Relaxed surfaces of ScSiAl (P-62m)

Miller indices refer to the conventional cell with roughly a = 6.7 Å, c = 4.0 Å. A slab's termination, or an adsorbate's site, needn't be the most stable one. Unless it was free, the lattice is the bulk crystal's, which may come from another functional.

A (30-32) slab (24 Al, 24 Sc and 24 Si atoms), relaxed in r2SCAN:
72
Lattice="6.7799 0 0 0 16.4853 0 0 0 25.124" pbc="T T F"
Al 2.475 1.739 7.575
Si 0.053 1.368 7.722
Si 0.005 6.864 7.732
Al 1.611 12.383 7.705
Sc 1.41 15.434 7.665
Sc 0.613 4.14 7.846
Si 3.304 4.118 7.754
Al 2.495 6.628 8.035
Sc 1.239 9.342 8.003
Al 5.944 11.269 8.575
Sc 4.777 8.543 8.814
Si 3.334 10.984 9.012
Si 6.642 13.686 8.993
Si 3.445 0.001 9.095
Al 5.094 5.54 9.06
Sc 4.014 13.721 9.199
Sc 4.784 2.558 9.341
Al 5.958 16.182 9.436
Al 2.542 4.484 10.192
Sc 1.369 1.612 10.315
Si 6.762 4.144 10.517
Si 3.396 6.88 10.454
Si 0.007 9.661 10.482
Al 1.748 15.126 10.548
Sc 0.736 6.895 10.552
Al 2.537 9.324 10.781
Sc 1.349 12.164 10.773
Al 5.949 14.066 11.522
Sc 4.729 11.251 11.562
Al 5.178 8.24 11.839
Sc 4.18 0.008 11.864
Si 3.44 2.746 11.851
Si 3.409 13.749 11.895
Si 0.046 16.452 11.915
Sc 4.746 5.279 12.116
Al 5.942 2.421 12.196
Al 2.552 7.175 12.928
Sc 1.356 4.317 13.008
Si 3.436 9.629 13.209
Si 0.019 12.332 13.229
Al 1.789 1.356 13.285
Si 0.05 6.85 13.273
Sc 0.79 9.588 13.26
Al 2.56 12.016 13.602
Sc 1.339 14.831 13.562
Al 5.927 0.272 14.343
Sc 4.739 13.918 14.351
Sc 4.126 2.701 14.572
Si 3.372 5.452 14.607
Al 5.138 10.956 14.575
Si 3.397 16.42 14.642
Si 0.006 2.716 14.669
Sc 4.759 7.984 14.809
Al 5.932 5.112 14.932
Al 2.568 9.899 15.688
Sc 1.394 7.038 15.783
Sc 0.624 12.361 15.925
Si 0.055 9.595 16.029
Al 1.704 4.056 16.064
Si 3.252 12.395 16.131
Si 6.724 15.097 16.112
Sc 1.387 1.053 16.31
Al 2.554 14.812 16.549
Sc 4.629 0.254 17.121
Al 5.884 2.968 17.089
Sc 4.003 5.456 17.278
Si 3.395 2.732 17.391
Si 6.694 5.478 17.37
Si 3.443 8.228 17.402
Al 5.001 13.698 17.419
Al 5.865 7.857 17.549
Sc 4.8 10.648 17.459
